Relaxed point defects in Cu2O (Pn-3m)

Each is one defect in a periodic cell, named by the atoms that it adds and removes. Nearby atoms may have rearranged, and its site needn't be the most stable one. Unless it was free, the lattice is the bulk crystal's, which may come from another functional.

N in place of one O atom (Cu36NO17, charge +1), relaxed in r2SCAN:
54
Lattice="0 -4.2457 -8.4914 -8.4914 0 4.2457 -4.2457 8.4914 0" pbc="T T T"
O -3.189 1.049 -7.43
Cu -4.262 -2.109 -6.352
Cu -4.245 2.115 -6.36
Cu -6.321 4.279 -6.361
Cu -2.138 -0.001 -6.348
O -5.365 -1.091 -5.292
O -1.052 -1.043 -5.295
O -9.525 3.151 -5.308
O -5.308 3.174 -5.29
Cu -8.472 0.002 -4.253
Cu -10.599 2.083 -4.261
Cu -8.412 -4.208 -4.21
Cu -6.424 -2.157 -4.187
Cu -2.121 -2.095 -4.229
Cu -4.296 -0.019 -4.244
Cu -6.374 2.12 -4.233
Cu -2.124 2.109 -4.237
Cu -4.244 4.24 -4.221
Cu -8.517 4.268 -4.243
O -3.195 1.029 -3.204
O -7.438 1.072 -3.166
O -7.452 5.338 -3.184
N -7.415 -3.199 -3.097
Cu -8.464 -2.125 -2.103
Cu -4.278 -2.098 -2.121
Cu -6.341 0.035 -2.107
Cu -2.122 0.002 -2.124
Cu -8.492 2.127 -2.091
Cu -4.238 2.11 -2.147
Cu -10.611 4.25 -2.078
Cu -6.371 4.272 -2.141
Cu -4.242 6.398 -2.11
O -5.302 3.19 -1.099
O -5.262 7.496 -1.054
O -5.287 -1.023 -1.024
O -9.539 3.179 -1.02
Cu -8.495 0.027 0.021
Cu -4.196 0.041 0.006
Cu -6.35 2.135 -0.012
Cu -2.087 2.138 0.01
Cu -4.244 4.24 -0.018
Cu -8.473 4.258 0.01
Cu -10.595 6.407 0.045
Cu -6.315 6.409 -0.019
O -7.379 5.336 1.026
O -7.391 1.068 1.066
O -3.155 1.104 1.092
O -11.68 5.329 1.076
Cu -6.334 -0.024 2.114
Cu -8.459 2.138 2.116
Cu -6.369 4.244 2.112
Cu -10.611 4.262 2.121
Cu -8.441 6.381 2.101
O -9.541 3.194 3.167

N in place of one O atom (Cu36NO17, atomic moments summing to 1 μB), relaxed in r2SCAN:
54
Lattice="0 -4.2457 -8.4914 -8.4914 0 4.2457 -4.2457 8.4914 0" pbc="T T T"
O -3.189 1.041 -7.437
Cu -2.138 -0.018 -6.365
Cu -4.246 2.109 -6.371
Cu -6.349 4.252 -6.372
Cu -4.269 -2.109 -6.347
O -5.351 -1.081 -5.28
O -1.055 -1.065 -5.317
O -9.542 3.153 -5.32
O -5.321 3.16 -5.305
Cu -8.486 -0.017 -4.265
Cu -10.606 2.085 -4.264
Cu -4.245 4.229 -4.251
Cu -8.523 4.258 -4.252
Cu -6.429 -2.165 -4.212
Cu -2.116 -2.115 -4.247
Cu -4.272 -0.009 -4.243
Cu -6.385 2.105 -4.245
Cu -12.708 4.25 -4.24
N -7.444 -3.219 -3.157
O -3.181 1.045 -3.203
O -7.444 1.052 -3.177
O -7.438 5.314 -3.199
Cu -8.474 -2.143 -2.14
Cu -4.253 -2.117 -2.133
Cu -6.35 0.008 -2.121
Cu -2.123 -0.007 -2.133
Cu -8.502 2.119 -2.114
Cu -4.236 2.109 -2.145
Cu -10.63 4.247 -2.122
Cu -6.375 4.247 -2.142
Cu -4.255 6.374 -2.127
O -9.552 3.183 -1.055
O -5.307 3.177 -1.092
O -5.307 7.439 -1.068
O -5.281 -1.045 -1.048
Cu -8.497 0.009 -0.009
Cu -4.216 0.021 0.008
Cu -10.612 2.119 -0.003
Cu -6.363 2.123 -0.016
Cu -2.115 2.117 -0.005
Cu -8.483 4.239 -0.001
Cu -4.253 4.232 -0.013
Cu -10.602 6.385 0.008
Cu -6.357 6.365 -0.018
O -7.412 1.054 1.05
O -7.409 5.302 1.044
O -3.18 1.089 1.09
O -11.685 5.318 1.053
Cu -6.359 -0.028 2.107
Cu -8.48 2.116 2.109
Cu -10.625 4.244 2.1
Cu -6.367 4.24 2.122
Cu -8.472 6.358 2.107
O -9.563 3.178 3.156

N in place of one O atom (Cu80NO39, charge -1), relaxed in r2SCAN:
120
Lattice="4.2457 8.4914 8.4914 8.4914 -4.2457 8.4914 4.2457 8.4914 -8.4914" pbc="T T T"
Cu 6.362 6.371 -4.251
Cu 6.375 10.623 -4.248
O 5.306 5.306 -3.184
O 5.305 9.557 -3.187
Cu 6.368 4.246 -2.122
Cu 4.242 6.365 -2.121
Cu 8.486 6.371 -2.126
Cu 6.364 8.499 -2.128
Cu 8.482 10.619 -2.128
O 3.185 3.183 -1.06
O 7.422 7.434 -1.067
O 7.43 11.683 -1.058
Cu 0.016 0.028 0.016
Cu 2.111 2.105 0.018
Cu 4.24 4.242 0.001
Cu 8.496 4.248 0.003
Cu 6.365 6.371 -0.004
Cu 10.614 6.374 -0.003
Cu 8.487 8.492 -0.004
Cu 6.371 10.616 -0.002
Cu 10.612 10.611 0.001
Cu 8.494 12.74 0.005
N 1.064 1.064 1.061
O 5.31 1.063 1.054
O 5.305 5.31 1.059
O 9.553 5.307 1.063
O 9.549 9.549 1.061
O 5.306 9.554 1.057
O 9.556 13.798 1.063
Cu 2.107 0.015 2.098
Cu 4.249 2.13 2.123
Cu 8.495 2.125 2.122
Cu 2.125 4.24 2.129
Cu 6.367 4.248 2.121
Cu 10.613 4.238 2.132
Cu 4.241 6.367 2.124
Cu 8.493 6.367 2.118
Cu 12.758 6.35 2.108
Cu 6.369 8.495 2.118
Cu 10.616 8.484 2.118
Cu 8.489 10.611 2.121
Cu 6.369 12.739 2.123
Cu 10.614 12.735 2.122
Cu 8.49 14.865 2.127
O 3.177 -1.065 3.18
O 3.208 3.203 3.202
O 7.43 3.185 3.183
O 11.657 3.164 3.204
O 7.432 7.432 3.176
O 11.677 7.429 3.179
O 7.429 11.673 3.182
O 11.675 11.675 3.185
Cu 4.231 0.003 4.233
Cu 8.482 -0.007 4.247
Cu 6.36 2.128 4.239
Cu 8.5 4.24 4.242
Cu 12.729 4.247 4.24
Cu 6.373 6.377 4.248
Cu 10.625 6.363 4.237
Cu 8.489 8.493 4.244
Cu 12.736 8.486 4.239
Cu 6.369 10.61 4.243
Cu 10.613 10.613 4.245
Cu 8.489 12.736 4.245
Cu 12.738 12.735 4.247
Cu 10.599 2.109 4.261
Cu 4.258 4.263 4.26
O 9.539 1.048 5.318
O 5.29 1.069 5.293
O 5.314 5.325 5.321
O 9.568 5.295 5.3
O 5.307 9.552 5.3
O 9.551 9.555 5.307
O 13.79 9.552 5.307
O 13.795 13.796 5.309
Cu 8.484 -2.123 6.366
Cu 6.348 0.009 6.355
Cu 10.605 -0.01 6.379
Cu 8.485 2.12 6.376
Cu 10.619 4.234 6.371
Cu 6.373 4.254 6.376
Cu 4.244 6.383 6.38
Cu 8.509 6.356 6.358
Cu 12.74 6.369 6.367
Cu 6.374 8.488 6.365
Cu 10.612 8.491 6.368
Cu 14.857 8.495 6.368
Cu 8.485 10.612 6.371
Cu 12.738 10.619 6.37
Cu 14.86 12.738 6.374
O 7.409 -1.046 7.408
O 7.428 3.186 7.436
O 11.674 3.175 7.441
O 7.447 7.413 7.409
O 11.677 7.429 7.429
O 11.678 11.68 7.433
O 15.919 11.684 7.438
Cu 8.48 -0.006 8.49
Cu 10.604 2.119 8.501
Cu 8.494 4.246 8.496
Cu 12.735 4.243 8.493
Cu 6.375 6.372 8.488
Cu 10.613 6.369 8.491
Cu 8.483 8.493 8.483
Cu 12.737 8.492 8.489
Cu 10.616 10.615 8.49
Cu 14.861 10.622 8.495
O 9.546 1.057 9.558
O 9.554 5.309 9.557
O 13.799 9.552 9.55
Cu 8.492 2.123 10.615
Cu 10.611 4.242 10.617
Cu 8.483 6.372 10.611
Cu 12.736 6.369 10.611
Cu 10.61 8.492 10.607
O 11.674 3.184 11.679
O 11.668 7.427 11.669
Cu 10.608 2.122 12.739
Cu 12.736 4.248 12.737
Cu 10.609 6.367 12.737

C in place of one O atom (CCu36O17, charge -2), loosely relaxed in r2SCAN:
54
Lattice="0 -4.2457 -8.4914 -8.4914 0 4.2457 -4.2457 8.4914 0" pbc="T T T"
O -3.189 1.066 -7.431
Cu -4.243 -2.095 -6.357
Cu -2.15 0.005 -6.357
Cu -4.222 2.191 -6.388
Cu -6.33 4.271 -6.363
O -5.293 -1.033 -5.31
O -1.094 -1.027 -5.279
O -9.528 3.146 -5.339
O -5.344 3.151 -5.279
Cu -4.23 4.278 -4.323
Cu -8.487 -4.229 -4.232
Cu -6.373 -2.141 -4.22
Cu -2.128 -2.11 -4.231
Cu -8.49 -0.08 -4.225
Cu -4.25 0.02 -4.238
Cu -10.621 2.143 -4.247
Cu -6.396 2.091 -4.233
Cu -2.125 2.126 -4.237
Cu -8.537 4.247 -4.236
C -7.434 -3.185 -3.169
O -7.436 1.022 -3.175
O -3.194 1.081 -3.171
O -7.416 5.289 -3.194
Cu -8.488 -2.126 -2.124
Cu -6.364 -0.064 -2.129
Cu -2.138 0.005 -2.125
Cu -8.469 2.097 -2.114
Cu -4.246 2.136 -2.106
Cu -10.613 4.246 -2.14
Cu -6.365 4.228 -2.14
Cu -8.489 6.353 -2.134
Cu -4.259 6.384 -2.12
O -9.527 3.142 -1.05
O -5.309 3.193 -1.057
O -5.343 7.422 -1.08
O -5.244 -1.043 -1.036
Cu -10.617 6.365 -0.051
Cu -8.493 0.024 -0.009
Cu -4.227 0.028 0.039
Cu -6.36 2.11 -0.012
Cu -2.087 2.133 0.01
Cu -8.479 4.214 -0.006
Cu -4.228 4.237 0.001
Cu -6.368 6.352 -0.019
O -11.696 5.341 1.047
O -7.416 5.285 1.043
O -7.412 1.056 1.053
O -3.171 1.093 1.088
Cu -6.357 4.244 2.117
Cu -10.645 4.267 2.09
Cu -8.473 6.348 2.102
Cu -6.377 -0.003 2.153
Cu -8.464 2.087 2.169
O -9.586 3.201 3.127

C in place of one O atom (CCu36O17), loosely relaxed in r2SCAN:
54
Lattice="0 -4.2457 -8.4914 -8.4914 0 4.2457 -4.2457 8.4914 0" pbc="T T T"
O -3.19 1.067 -7.477
Cu -2.193 0.021 -6.354
Cu -4.219 2.161 -6.416
Cu -6.301 4.286 -6.363
Cu -4.302 -2.144 -6.345
O -9.491 3.13 -5.356
O -5.436 -1.154 -5.277
O -1.156 -1.009 -5.252
O -5.29 3.173 -5.308
Cu -8.159 -4.139 -4.356
Cu -6.651 -2.23 -4.299
Cu -4.355 -0.059 -4.257
Cu -8.498 -0.015 -4.302
Cu -10.578 2.09 -4.295
Cu -6.366 2.105 -4.275
Cu -8.523 4.239 -4.252
Cu -2.202 -2.069 -4.175
Cu -2.104 2.039 -4.215
Cu -4.24 4.254 -4.238
O -7.433 1.038 -3.229
O -3.241 0.984 -3.213
O -7.516 5.319 -3.162
C -7.426 -3.211 -2.93
Cu -6.381 -0.03 -2.15
Cu -4.269 2.103 -2.17
Cu -4.366 -2.147 -2.111
Cu -2.124 0.011 -2.111
Cu -8.449 2.068 -2.1
Cu -6.399 4.278 -2.139
Cu -4.252 6.413 -2.107
Cu -8.458 -2.032 -2.027
Cu -10.655 4.126 -1.989
O -5.307 3.201 -1.123
O -5.307 -1.015 -1.017
O -9.476 3.091 -0.979
O -5.207 7.564 -1.032
Cu -8.527 0.037 0.012
Cu -4.173 0.024 -0.002
Cu -6.345 2.136 -0.038
Cu -2.14 2.146 -0.003
Cu -8.426 4.222 0.019
Cu -4.25 4.252 -0.046
Cu -6.257 6.443 -0.024
Cu -10.605 6.405 0.055
O -7.382 1.061 1.03
O -7.321 5.335 0.984
O -3.158 1.099 1.106
O -11.697 5.335 1.086
Cu -6.319 -0.022 2.092
Cu -8.475 2.115 2.089
Cu -10.632 4.246 2.101
Cu -6.359 4.229 2.101
Cu -8.407 6.356 2.058
O -9.576 3.166 3.137

C in place of one O atom (CCu36O17, charge +2), loosely relaxed in r2SCAN:
54
Lattice="0 -4.2457 -8.4914 -8.4914 0 4.2457 -4.2457 8.4914 0" pbc="T T T"
O -3.256 1.029 -7.411
O -0.827 -2.922 -7.186
Cu -4.292 -2.27 -6.472
Cu -4.351 2.188 -6.432
Cu -6.782 4.481 -6.437
Cu -2.192 0.022 -6.279
O -5.496 3.301 -5.469
O -9.499 3.012 -5.363
O -5.41 -1.274 -5.2
O -1.071 -0.925 -5.165
Cu -8.457 4.196 -4.377
Cu -4.287 4.219 -4.381
Cu -6.444 2.186 -4.312
Cu -2.178 2.18 -4.334
Cu -6.824 -2.148 -4.208
Cu -2.204 -2.065 -4.243
Cu -8.53 -0.054 -4.176
Cu -4.315 -0.112 -4.228
Cu -10.579 1.994 -4.243
O -3.201 1.044 -3.251
C -8.105 -3.202 -3.247
O -7.41 1.059 -3.165
O -7.546 5.324 -3.235
Cu -2.115 -0.022 -2.18
Cu -8.559 2.186 -2.198
Cu -6.47 4.248 -2.163
Cu -11.084 4.293 -2.201
Cu -4.231 6.294 -2.242
Cu -4.24 -2.038 -2.099
Cu -6.319 0.02 -2.056
Cu -4.253 2.086 -2.141
Cu -8.039 -1.763 -1.809
O -9.717 3.308 -1.246
O -5.366 3.167 -1.136
O -5.257 7.39 -1.145
O -5.167 -0.926 -0.93
Cu -8.534 4.257 -0.154
Cu -6.305 6.293 -0.086
Cu -10.526 6.355 -0.055
Cu -4.26 4.128 0.008
Cu -6.321 2.152 0.095
Cu -8.514 0.139 0.156
Cu -4.209 0.289 0.246
Cu -2.554 2.075 0.232
O -11.62 5.218 0.949
O -7.342 5.169 0.968
O -7.393 1.148 1.231
Cu -8.395 6.266 2.017
Cu -6.268 -0.015 2.145
Cu -10.662 4.142 2.145
Cu -6.36 4.092 2.143
Cu -8.545 2.152 2.299
O -9.731 3.099 3.374
Cu -12.206 8.115 3.999

C in place of one O atom (CCu36O17, charge -1, atomic moments summing to 0.9 μB), relaxed in r2SCAN:
54
Lattice="0 -4.2457 -8.4914 -8.4914 0 4.2457 -4.2457 8.4914 0" pbc="T T T"
O -3.218 1.093 -7.468
Cu -6.35 -0.028 -6.368
Cu -2.201 0.042 -6.369
Cu -4.221 2.22 -6.404
Cu -6.311 4.291 -6.356
Cu -4.306 -2.149 -6.332
O -5.438 -1.172 -5.26
O -1.155 -0.976 -5.267
O -9.494 3.122 -5.347
O -5.324 3.173 -5.278
Cu -8.324 -4.155 -4.284
Cu -8.508 -0.068 -4.285
Cu -4.358 -0.061 -4.264
Cu -10.587 2.094 -4.285
Cu -6.384 2.078 -4.265
Cu -4.218 4.278 -4.287
Cu -6.592 -2.283 -4.225
Cu -2.184 -2.08 -4.22
Cu -2.104 2.079 -4.239
Cu -8.517 4.221 -4.237
O -3.253 1.024 -3.258
O -7.446 1.003 -3.221
O -7.472 5.31 -3.179
C -7.461 -3.266 -2.923
Cu -2.153 0.025 -2.171
Cu -4.268 2.11 -2.179
Cu -6.369 4.257 -2.158
Cu -4.292 -2.124 -2.114
Cu -6.387 -0.066 -2.149
Cu -8.429 2.072 -2.095
Cu -4.253 6.429 -2.137
Cu -8.522 -2.085 -2.043
Cu -10.567 4.171 -1.995
O -5.298 3.191 -1.112
O -5.269 7.549 -1.099
O -5.269 -1.013 -1.029
O -9.423 3.108 -0.961
Cu -8.505 0.046 -0.007
Cu -4.197 0.045 0.015
Cu -6.335 2.123 -0.03
Cu -2.163 2.153 -0.013
Cu -8.385 4.236 0.043
Cu -4.247 4.255 -0.042
Cu -10.585 6.413 0.027
Cu -6.281 6.449 -0.039
O -7.375 1.054 1.04
O -7.295 5.347 1.02
O -3.17 1.106 1.109
O -11.684 5.354 1.065
Cu -6.334 -0.015 2.136
Cu -8.458 2.092 2.119
Cu -10.637 4.256 2.09
Cu -8.404 6.356 2.076
O -9.594 3.158 3.117

C in place of one O atom (CCu36O17, charge +1, atomic moments summing to 0.9 μB), loosely relaxed in r2SCAN:
54
Lattice="0 -4.2457 -8.4914 -8.4914 0 4.2457 -4.2457 8.4914 0" pbc="T T T"
O -3.271 0.96 -7.379
O -0.785 -2.959 -7.242
Cu -4.258 -2.297 -6.457
Cu -6.764 4.448 -6.46
Cu -4.361 2.154 -6.421
Cu -6.355 -0.125 -6.339
Cu -2.153 -0.015 -6.28
O -5.493 3.291 -5.461
O -9.538 3.011 -5.316
O -5.372 -1.25 -5.223
O -1.003 -0.949 -5.18
Cu -8.471 4.207 -4.367
Cu -4.271 4.218 -4.398
Cu -2.16 -2.069 -4.257
Cu -6.446 2.174 -4.322
Cu -6.76 -2.052 -4.154
Cu -4.298 -0.087 -4.236
Cu -8.57 -0.041 -4.18
Cu -10.587 1.961 -4.185
C -8.035 -3.183 -3.297
O -3.19 1.065 -3.256
O -7.429 1.074 -3.179
O -7.543 5.355 -3.248
Cu -11.055 4.18 -2.305
Cu -4.257 6.289 -2.273
Cu -2.125 -0.027 -2.198
Cu -8.551 2.202 -2.197
Cu -6.489 4.26 -2.166
Cu -4.23 -2.004 -2.105
Cu -6.299 0.061 -2.078
Cu -4.256 2.094 -2.15
Cu -7.983 -1.752 -1.872
O -9.696 3.323 -1.232
O -5.297 7.359 -1.174
O -5.395 3.157 -1.147
O -5.154 -0.889 -0.939
Cu -10.667 2.197 -0.094
Cu -8.531 4.276 -0.129
Cu -6.341 6.285 -0.089
Cu -4.287 4.095 0.022
Cu -10.516 6.416 -0.039
Cu -6.335 2.145 0.099
Cu -8.479 0.137 0.152
Cu -4.221 0.287 0.276
Cu -2.555 2.069 0.25
O -11.618 5.245 0.916
O -7.368 5.197 1.006
O -7.403 1.162 1.264
Cu -10.699 4.161 2.13
Cu -8.423 6.293 2.059
Cu -6.316 -0.037 2.184
Cu -8.579 2.164 2.312
O -9.779 3.117 3.363
Cu -12.296 7.983 4.099

As in place of one O atom (AsCu36O17, charge -1), loosely relaxed in r2SCAN:
54
Lattice="0 -4.2457 -8.4914 -8.4914 0 4.2457 -4.2457 8.4914 0" pbc="T T T"
O -3.17 1.041 -7.489
Cu -4.122 -2.092 -6.359
Cu -4.267 2.047 -6.394
Cu -2.153 0.081 -6.274
Cu -6.27 4.208 -6.27
O -9.396 2.979 -5.418
O -5.236 -1.088 -5.303
O -5.378 2.958 -5.232
O -1.151 -0.878 -5.069
Cu -10.559 2.011 -4.356
Cu -5.982 -2.584 -4.29
Cu -8.59 -0.036 -4.313
Cu -2.193 2.205 -4.338
Cu -12.208 3.978 -4.313
Cu -8.427 4.113 -4.321
Cu -4.182 -0.019 -4.236
Cu -6.491 1.942 -4.184
Cu -2.227 -2.004 -4.102
Cu -4.285 4.017 -4.143
As -8.078 -2.417 -3.357
O -3.112 1.069 -3.184
O -7.515 5.262 -3.2
O -7.589 0.981 -3.071
Cu -8.655 2.184 -2.167
Cu -10.912 4.625 -2.209
Cu -4.279 -2.1 -2.138
Cu -2.049 0.052 -2.056
Cu -4.214 2.122 -2.148
Cu -6.454 4.196 -2.143
Cu -4.291 6.436 -2.082
Cu -6.365 0.088 -1.997
O -9.811 3.324 -1.286
Cu -8.358 -2.35 -1.136
O -5.326 3.169 -1.116
O -5.139 -0.911 -1.018
O -5.292 7.463 -0.943
Cu -8.639 4.221 -0.178
Cu -2.114 2.183 -0.121
Cu -6.301 2.097 0.02
Cu -4.249 4.213 -0.038
Cu -6.322 6.261 -0.032
Cu -10.421 6.434 0.027
Cu -4.062 0.097 0.066
Cu -8.501 0.162 0.154
O -7.385 5.073 0.888
O -11.837 5.49 0.884
O -2.985 1.115 1.138
O -7.305 1.101 1.193
Cu -10.753 4.344 1.84
Cu -8.54 2.197 2.042
Cu -6.319 4.113 2.049
Cu -8.403 6.149 1.977
Cu -6.244 -0.066 2.172
O -9.714 3.323 2.93

As in place of one O atom (AsCu36O17, charge +1), loosely relaxed in r2SCAN:
54
Lattice="0 -4.2457 -8.4914 -8.4914 0 4.2457 -4.2457 8.4914 0" pbc="T T T"
O -3.17 1.056 -7.494
Cu -4.263 2.05 -6.388
Cu -4.207 -2.124 -6.316
Cu -6.221 4.252 -6.321
Cu -2.22 0.082 -6.241
O -9.401 2.986 -5.44
O -5.327 -1.119 -5.226
O -5.328 3.033 -5.249
O -1.243 -0.91 -5.044
Cu -6.157 -2.653 -4.416
Cu -8.503 0.013 -4.38
Cu -10.552 2.021 -4.358
Cu -12.116 4.097 -4.392
Cu -8.481 4.131 -4.317
Cu -4.195 -0.034 -4.232
Cu -6.443 2.019 -4.192
Cu -2.283 -2.046 -4.057
Cu -4.259 4.044 -4.096
As -8.179 -2.371 -3.298
O -3.083 1.03 -3.188
O -7.558 5.218 -3.15
O -7.567 1.025 -3.121
Cu -4.15 2.11 -2.158
Cu -8.689 2.17 -2.18
Cu -10.93 4.647 -2.184
Cu -4.326 -2.124 -2.129
Cu -6.428 -0.005 -2.091
Cu -6.412 4.193 -2.139
Cu -2.014 0.059 -2.023
Cu -4.269 6.439 -2.026
O -9.821 3.338 -1.288
Cu -8.376 -2.318 -1.074
O -5.272 3.154 -1.132
O -5.206 -0.928 -1.043
O -5.209 7.533 -0.877
Cu -8.631 4.231 -0.176
Cu -2.089 2.127 -0.108
Cu -10.666 2.187 -0.089
Cu -4.04 0.073 -0.014
Cu -6.274 2.095 -0.016
Cu -4.249 4.22 -0.034
Cu -6.265 6.334 0.035
Cu -8.567 0.138 0.147
Cu -10.439 6.421 0.054
O -7.356 5.097 0.871
O -11.795 5.464 0.968
O -7.295 1.065 1.108
O -3.038 1.12 1.14
Cu -10.68 4.316 1.895
Cu -8.506 2.178 1.98
Cu -8.387 6.144 1.982
Cu -6.209 -0.083 2.08
Cu -6.333 4.114 2.064
O -9.638 3.268 2.973

As in place of one O atom (AsCu36O17, atomic moments summing to 0.9 μB), loosely relaxed in r2SCAN:
54
Lattice="0 -4.2457 -8.4914 -8.4914 0 4.2457 -4.2457 8.4914 0" pbc="T T T"
O -3.169 1.046 -7.498
Cu -4.266 2.042 -6.393
Cu -4.19 -2.107 -6.317
Cu -2.185 0.082 -6.263
Cu -6.25 4.236 -6.296
O -9.392 2.982 -5.433
O -5.357 2.991 -5.253
O -5.307 -1.109 -5.237
O -1.187 -0.895 -5.067
Cu -6.094 -2.663 -4.386
Cu -10.54 2.002 -4.361
Cu -12.127 4.032 -4.369
Cu -8.547 -0.003 -4.342
Cu -2.179 2.193 -4.328
Cu -8.46 4.127 -4.317
Cu -4.196 -0.031 -4.224
Cu -6.462 1.973 -4.196
Cu -2.254 -2.017 -4.089
Cu -4.277 4.021 -4.131
As -8.138 -2.404 -3.335
O -3.098 1.047 -3.181
O -7.537 5.25 -3.18
O -7.57 1.003 -3.096
Cu -4.198 2.114 -2.156
Cu -8.663 2.176 -2.169
Cu -10.913 4.629 -2.194
Cu -4.298 -2.103 -2.134
Cu -6.434 4.199 -2.146
Cu -4.278 6.445 -2.066
Cu -6.378 0.054 -2.045
Cu -2.027 0.06 -2.03
O -9.806 3.33 -1.278
Cu -8.361 -2.347 -1.112
O -5.31 3.161 -1.123
O -5.169 -0.921 -1.026
O -5.231 7.506 -0.906
Cu -8.625 4.227 -0.168
Cu -2.113 2.17 -0.103
Cu -4.055 0.087 0.036
Cu -6.31 2.109 0.007
Cu -4.255 4.216 -0.037
Cu -6.273 6.299 -0.001
Cu -10.429 6.43 0.047
Cu -8.535 0.149 0.152
O -7.356 5.091 0.877
O -11.824 5.473 0.913
O -7.306 1.085 1.159
O -3.026 1.133 1.151
Cu -10.73 4.33 1.869
Cu -8.529 2.19 2.02
Cu -8.38 6.157 1.973
Cu -6.22 -0.082 2.11
Cu -6.328 4.114 2.065
O -9.683 3.305 2.958

P in place of one O atom (Cu36O17P, charge -1), loosely relaxed in r2SCAN:
54
Lattice="0 -4.2457 -8.4914 -8.4914 0 4.2457 -4.2457 8.4914 0" pbc="T T T"
O -3.099 1.191 -7.416
Cu -4.14 -2.057 -6.553
Cu -6.346 4.218 -6.378
Cu -2.172 0.027 -6.334
Cu -4.199 2.204 -6.331
O -5.129 -0.839 -5.629
O -9.518 3.283 -5.355
O -1.279 -1.105 -5.2
O -5.347 3.164 -5.246
Cu -6.191 -2.109 -4.74
Cu -4.263 0.092 -4.313
Cu -8.422 0.108 -4.226
Cu -6.309 2.043 -4.163
Cu -10.498 2.193 -4.247
Cu -4.261 4.24 -4.217
Cu -8.533 4.302 -4.184
Cu -2.294 -2.135 -4.091
Cu -2.146 1.962 -4.123
P -7.148 -3.124 -3.143
O -7.195 0.888 -3.075
O -3.325 1.046 -3.06
O -7.533 5.285 -2.991
Cu -6.741 -0.986 -2.606
Cu -4.205 6.387 -2.167
Cu -8.826 -2.259 -2.114
Cu -2.193 -0.032 -2.093
Cu -4.27 -2.006 -1.976
Cu -8.308 1.851 -2.012
Cu -4.241 2.229 -2.021
Cu -10.344 3.938 -2.004
Cu -6.378 4.27 -2
O -5.417 -0.861 -1.092
O -5.287 7.423 -1.109
O -9.382 2.819 -0.887
O -5.282 3.262 -0.93
Cu -6.405 6.404 -0.077
Cu -8.614 -0.06 0.04
Cu -4.319 0.112 -0.037
Cu -2.053 2.178 -0.018
Cu -4.151 4.363 0.014
Cu -10.605 6.499 0.009
Cu -0.244 0.181 0.051
Cu -6.386 2.166 0.07
Cu -8.485 4.115 0.051
O -3.101 1.028 0.985
O -7.519 1.061 1.02
O -11.643 5.338 1.004
O -7.528 5.39 0.965
Cu -6.358 4.388 1.95
Cu -6.366 0.061 2.061
Cu -10.598 4.321 2.116
Cu -8.525 6.444 2.071
Cu -8.481 2.175 2.151
O -9.512 3.31 3.191

P in place of one O atom (Cu36O17P, charge +1), loosely relaxed in r2SCAN:
54
Lattice="0 -4.2457 -8.4914 -8.4914 0 4.2457 -4.2457 8.4914 0" pbc="T T T"
Cu -0.38 -3.928 -8.266
O -3.124 1.14 -7.39
Cu -4.203 -2.04 -6.574
Cu -6.458 4.232 -6.387
Cu -2.142 0.03 -6.296
Cu -4.228 2.185 -6.345
O -5.18 -0.82 -5.63
O -9.542 3.239 -5.307
O -5.378 3.194 -5.303
O -1.112 -1.057 -5.229
Cu -6.168 -2.13 -4.73
Cu -4.226 0.083 -4.349
Cu -2.152 -2.131 -4.171
Cu -8.498 0.17 -4.21
Cu -10.506 2.126 -4.216
Cu -6.279 2.078 -4.151
Cu -4.304 4.224 -4.215
Cu -8.528 4.315 -4.21
Cu -2.114 1.917 -4.062
P -7.106 -3.085 -3.086
O -7.241 0.934 -3.092
O -7.434 5.294 -3.102
O -3.285 0.946 -3.034
Cu -6.767 -0.9 -2.648
Cu -8.946 -2.31 -2.22
Cu -2.092 -0.06 -2.052
Cu -6.338 4.218 -2.1
Cu -4.133 6.416 -2.139
Cu -4.182 -2.061 -2.038
Cu -8.295 1.902 -1.953
Cu -4.253 2.13 -2.04
Cu -10.354 3.979 -1.923
O -5.44 -0.992 -1.212
O -5.275 3.219 -0.983
O -5.122 7.498 -1.028
O -9.389 2.844 -0.818
Cu -10.658 6.334 -0.176
Cu -4.412 0.029 -0.11
Cu -6.306 6.462 -0.074
Cu -2.187 2.184 -0.019
Cu -8.462 4.179 0.049
Cu -4.164 4.328 -0.002
Cu -8.565 -0.019 0.141
Cu -6.377 2.159 0.055
O -3.241 0.992 0.944
O -7.501 5.479 0.922
O -11.659 5.31 0.991
O -7.472 1.118 1.12
Cu -6.349 4.449 1.907
Cu -10.608 4.317 2.131
Cu -8.507 6.454 2.096
Cu -6.379 0.08 2.167
Cu -8.524 2.182 2.212
O -9.564 3.303 3.253

P in place of one O atom (Cu36O17P, atomic moments summing to 1 μB), loosely relaxed in r2SCAN:
54
Lattice="0 -4.2457 -8.4914 -8.4914 0 4.2457 -4.2457 8.4914 0" pbc="T T T"
Cu -0.318 -3.969 -8.325
O -3.096 1.178 -7.404
Cu -4.174 -2.06 -6.579
Cu -6.401 4.211 -6.397
Cu -2.152 0.017 -6.33
Cu -4.194 2.203 -6.327
O -5.13 -0.812 -5.655
O -5.349 3.19 -5.278
O -9.518 3.276 -5.336
O -1.204 -1.121 -5.241
Cu -6.178 -2.104 -4.79
Cu -8.463 0.129 -4.259
Cu -4.23 0.085 -4.333
Cu -6.29 2.066 -4.177
Cu -10.479 2.178 -4.22
Cu -4.283 4.236 -4.202
Cu -8.518 4.317 -4.192
Cu -2.233 -2.14 -4.127
Cu -2.138 1.929 -4.106
P -7.087 -3.095 -3.136
O -7.226 0.911 -3.122
O -3.313 1.005 -3.039
O -7.486 5.294 -3.025
Cu -6.754 -0.927 -2.661
Cu -8.883 -2.309 -2.207
Cu -2.157 -0.046 -2.06
Cu -4.202 6.401 -2.131
Cu -4.258 -2.045 -1.999
Cu -8.305 1.867 -2.009
Cu -4.255 2.193 -2.019
Cu -10.33 3.95 -1.994
Cu -6.356 4.255 -2.027
O -5.475 -0.938 -1.154
O -5.217 7.474 -1.04
O -9.391 2.814 -0.872
O -5.28 3.248 -0.938
Cu -4.375 0.051 -0.1
Cu -6.37 6.433 -0.062
Cu -6.387 2.147 0.049
Cu -2.135 2.169 -0.027
Cu -8.483 4.124 0.044
Cu -4.147 4.353 0.009
Cu -10.665 6.436 -0.044
Cu -8.595 -0.07 0.05
O -7.534 5.419 0.941
O -3.182 0.987 0.951
O -7.503 1.054 1.035
O -11.669 5.324 1.032
Cu -6.353 4.423 1.916
Cu -6.376 0.053 2.091
Cu -8.501 2.147 2.147
Cu -10.609 4.299 2.128
Cu -8.515 6.441 2.094
O -9.533 3.271 3.202
